Relaxed crystal structures

Ba2HgIn3 (Cm), relaxed in r2SCAN:
{"group": "Cm", "cell": {"a": 12.162, "b": 5.178, "c": 8.554, "beta": 134.06}, "sites": [["Ba", "2a", 0, 0, 0], ["Ba", "2a", 0.094, 0, 0.6013], ["Hg", "2a", 0.3804, 0, 0.5743], ["In", "2a", 0.3875, 0, 0.207], ["In", "2a", 0.7088, 0, 0.0255], ["In", "2a", 0.7107, 0, 0.3975]]}

CaLaGa3 (Cmcm), relaxed in r2SCAN:
{"group": "Cmcm", "cell": {"a": 4.449, "b": 26.17, "c": 4.28}, "sites": [["Ca", "4c", 0, 0.2043, 0.25], ["La", "4c", 0, 0.9283, 0.25], ["Ga", "4c", 0, 0.329, 0.25], ["Ga", "4c", 0, 0.524, 0.25], ["Ga", "4c", 0, 0.6191, 0.25]]}

Ba2Ga3Ge (P-6m2), relaxed in r2SCAN:
{"group": "P-6m2", "cell": {"a": 4.37, "c": 10.277}, "sites": [["Ba", "2g", 0, 0, 0.2464], ["Ga", "1c", "1/3", "2/3", 0], ["Ga", "1e", "2/3", "1/3", 0], ["Ga", "1d", "1/3", "2/3", 0.5], ["Ge", "1f", "2/3", "1/3", 0.5]]}

Ba2Ga3Ge (P3m1), relaxed in r2SCAN:
{"group": "P3m1", "cell": {"a": 4.375, "c": 10.276}, "sites": [["Ba", "1a", 0, 0, 0.2464], ["Ba", "1a", 0, 0, 0.75], ["Ga", "1b", "1/3", "2/3", -0.005], ["Ga", "1c", "2/3", "1/3", 1.0006], ["Ga", "1b", "1/3", "2/3", 0.5225], ["Ge", "1c", "2/3", "1/3", 0.4769]]}
